Relaxed surfaces of NiSe (P63/mmc)

Miller indices refer to the conventional cell with roughly a = 3.7 Å, c = 5.4 Å. A slab's termination, or an adsorbate's site, needn't be the most stable one. Unless it was free, the lattice is the bulk crystal's, which may come from another functional.

A (10-11) slab (24 Ni and 24 Se atoms, net moment 0.5 μB), relaxed in r2SCAN with the first 22 atoms held:
48
Lattice="6.6209 0 0 -2.0464 7.0716 0 0 0 30.5305" pbc="T T F"
Se 4.695 3.275 11.357
Se 3.672 6.81 11.357
Ni 2.528 2.648 12.507
Ni 1.505 6.183 12.507
Se 0.361 2.021 13.656
Se -0.662 5.556 13.656
Ni 4.815 3.309 13.886
Ni 3.792 6.845 13.886
Se 3.672 1.063 14.116
Se 2.649 4.598 14.116
Ni 1.505 0.436 15.265
Ni 0.482 3.971 15.265
Se 4.936 3.344 16.415
Se 3.913 6.88 16.415
Ni 3.792 1.097 16.644
Ni 2.769 4.633 16.644
Se 1.625 2.386 16.874
Se 0.602 5.922 16.874
Ni 6.079 1.759 18.024
Ni 5.056 5.295 18.024
Se 3.913 1.132 19.173
Se 2.889 4.668 19.173
Se 2.047 6.442 7.873
Se 3.285 2.858 8.11
Ni 4.169 6.99 8.279
Ni 2.152 0.725 8.54
Ni 1.294 4.23 8.527
Se 0.13 2.072 8.609
Se -0.887 5.426 8.629
Ni 4.501 1.332 9.731
Ni 3.551 4.796 9.742
Se 1.407 4.249 10.946
Se 2.413 0.701 10.956
Ni 0.24 2.002 11.123
Ni -0.772 5.524 11.131
Ni 1.746 2.405 19.407
Ni 0.713 5.955 19.4
Se 0.58 0.157 19.584
Se -0.426 3.706 19.575
Ni 4.106 3.075 20.8
Ni 3.011 6.682 20.789
Se 1.857 2.334 21.921
Se 0.827 6.053 21.901
Ni 0.693 0.177 22.004
Ni -0.166 3.682 21.991
Ni 2.392 4.489 22.252
Se 5.322 1.549 22.42
Se 4.515 5.036 22.657

A (10-11) slab (12 Ni and 12 Se atoms, net moment 1.1 μB), relaxed in r2SCAN with the first 10 atoms held:
24
Lattice="3.6809 0 0 1.8404 6.36 0 0 0 29.3812" pbc="T T F"
Ni 3.681 1.567 11.357
Se 1.84 5.671 12.507
Ni 3.681 3.948 12.737
Se 1.84 2.225 12.967
Ni 3.681 6.329 14.116
Se 3.681 4.073 15.265
Ni 1.84 2.35 15.495
Se 3.681 0.627 15.725
Ni 1.84 4.731 16.874
Se 1.84 2.475 18.024
Se 3.681 2.26 6.977
Ni 1.84 0.664 7.44
Se 1.84 5.464 7.444
Ni 1.84 3.103 8.562
Se 1.84 0.913 9.833
Ni 1.84 5.536 9.951
Se 3.681 3.81 10.185
Ni 3.681 0.726 18.214
Se 3.681 5.352 18.469
Ni 3.681 3.125 19.625
Se 3.681 0.845 20.675
Ni 3.681 5.531 20.928
Ni 1.84 1.94 21.282
Se 1.84 4.13 21.608

A (20-23) slab (36 Ni and 36 Se atoms, net moment 0.1 μB), relaxed in r2SCAN with the first 26 atoms held:
72
Lattice="7.3618 0 0 1.8404 14.581 0 0 0 24.8086" pbc="T T F"
Ni 3.681 4.154 10.6
Ni 7.362 4.154 10.6
Se 1.84 12.832 11.101
Se 5.521 12.832 11.101
Ni 3.681 14.567 11.201
Ni 7.362 14.567 11.201
Se 3.681 1.722 11.301
Se 7.362 1.722 11.301
Ni 1.84 10.4 11.803
Ni 5.521 10.4 11.803
Se 1.84 4.496 12.304
Se 5.521 4.496 12.304
Ni 3.681 6.232 12.404
Ni 7.362 6.232 12.404
Se 1.84 7.967 12.505
Se 5.521 7.967 12.505
Ni 1.84 2.064 13.006
Ni 5.521 2.064 13.006
Se 3.681 10.741 13.507
Se 7.362 10.741 13.507
Ni 1.84 12.477 13.607
Ni 5.521 12.477 13.607
Se 3.681 14.212 13.708
Se 7.362 14.212 13.708
Ni 3.681 8.309 14.209
Ni 7.362 8.309 14.209
Se 1.844 11.546 7.324
Se 1.843 8.416 7.513
Se 5.524 8.419 7.523
Se 5.527 11.7 7.511
Ni 3.696 10.005 7.726
Ni 7.353 10.004 7.726
Ni 1.842 6.235 8.503
Ni 5.522 6.226 8.492
Ni 1.845 13.428 8.577
Se 1.853 0.356 8.7
Se 5.512 0.353 8.705
Se 1.836 3.808 8.772
Se 5.528 3.8 8.768
Ni 7.364 2.038 8.91
Ni 3.682 2.087 8.906
Ni 3.939 12.355 9.273
Ni 7.114 12.357 9.276
Se 3.685 6.552 9.925
Se 7.359 6.551 9.924
Ni 1.842 8.347 10.037
Ni 5.522 8.344 10.042
Se 3.687 10.047 10.151
Se 7.359 10.046 10.151
Se 3.675 2.416 14.657
Se 7.365 2.417 14.657
Ni 1.839 4.119 14.766
Ni 5.519 4.116 14.772
Se 3.676 5.911 14.884
Se 7.364 5.912 14.885
Ni 0.248 0.106 15.532
Ni 3.423 0.108 15.536
Ni 3.68 10.376 15.902
Ni 7.359 10.425 15.899
Se 1.833 8.663 16.041
Se 5.526 8.655 16.036
Se 1.85 12.111 16.104
Se 5.509 12.107 16.109
Ni 7.357 13.616 16.232
Ni 1.84 6.237 16.316
Ni 5.52 6.228 16.305
Ni 3.665 2.459 17.082
Ni 7.371 2.459 17.082
Se 1.834 0.763 17.297
Se 1.838 4.044 17.286
Se 5.519 4.047 17.296
Se 5.518 0.917 17.484

A (11-21) slab (12 Ni and 12 Se atoms, net moment 0.4 μB), relaxed in r2SCAN with the first 10 atoms held:
24
Lattice="6.6209 0 0 3.5513 5.5879 0 0 0 24.0162" pbc="T T F"
Ni 5.839 3.207 10.045
Se 2.408 0.11 10.481
Ni 8.126 4.464 10.917
Se 3.672 3.229 11.354
Ni 0.241 0.132 11.79
Se 6.982 2.623 12.226
Ni 2.528 1.389 12.663
Se 4.695 0.154 13.099
Ni 4.815 2.645 13.535
Se 4.936 5.136 13.972
Se 3.449 0.619 7.231
Se 4.377 3.899 7.732
Ni 8.865 4.918 7.835
Ni 1.346 0.515 8.409
Se 7.85 3.024 8.652
Ni 3.49 2.051 9.176
Se 5.755 0.745 9.642
Se 2.826 2.727 14.825
Ni 9.352 5.118 15.159
Ni 6.082 3.676 15.469
Ni 4.565 1.612 15.791
Ni 2.035 0.793 15.855
Se 6.645 1.742 16.576
Se 7.417 5.148 16.667

A (20-21) slab (28 Ni and 28 Se atoms, net moment 0.1 μB), relaxed in r2SCAN with the first 18 atoms held:
56
Lattice="7.3618 0 0 1.8404 11.4592 0 0 0 24.6967" pbc="T T F"
Ni 1.84 1.756 10.817
Ni 5.521 1.756 10.817
Se 3.681 0.139 11.455
Se 7.362 0.139 11.455
Ni 1.84 4.399 11.583
Ni 5.521 4.399 11.583
Se 3.681 8.66 11.71
Se 7.362 8.66 11.71
Ni 1.84 7.043 12.348
Ni 5.521 7.043 12.348
Se 3.681 5.425 12.986
Se 7.362 5.425 12.986
Ni 1.84 9.686 13.114
Ni 5.521 9.686 13.114
Se 1.84 2.487 13.241
Se 5.521 2.487 13.241
Ni 3.681 0.87 13.879
Ni 7.362 0.87 13.879
Se 1.807 4.21 7.183
Se 5.554 4.221 7.188
Ni 3.683 2.752 7.916
Ni 7.361 2.635 7.962
Ni 1.841 11.428 8.341
Se 1.934 1.09 8.394
Se 5.429 1.091 8.393
Se 1.841 9.202 8.436
Ni 3.676 5.179 8.603
Ni 7.366 5.156 8.604
Se 5.522 9.422 8.59
Ni 3.718 7.961 9.384
Ni 7.326 7.96 9.386
Se 1.839 6.314 9.886
Se 5.522 6.325 9.889
Ni 3.719 10.531 10.005
Ni 7.323 10.531 10.003
Se 3.684 3.393 10.266
Se 7.359 3.385 10.279
Se 3.678 10.692 14.43
Se 7.365 10.7 14.417
Ni 3.642 3.554 14.692
Ni 7.401 3.554 14.694
Se 1.839 7.76 14.807
Se 5.523 7.771 14.811
Ni 3.644 6.124 15.312
Ni 7.398 6.125 15.311
Se 1.84 4.663 16.106
Ni 3.686 8.906 16.093
Ni 7.357 8.929 16.092
Se 3.588 1.536 16.303
Se 7.454 1.535 16.304
Se 5.521 4.883 16.26
Ni 5.521 2.657 16.355
Ni 7.363 11.45 16.735
Ni 3.679 11.333 16.781
Se 1.807 9.864 17.509
Se 5.554 9.875 17.514
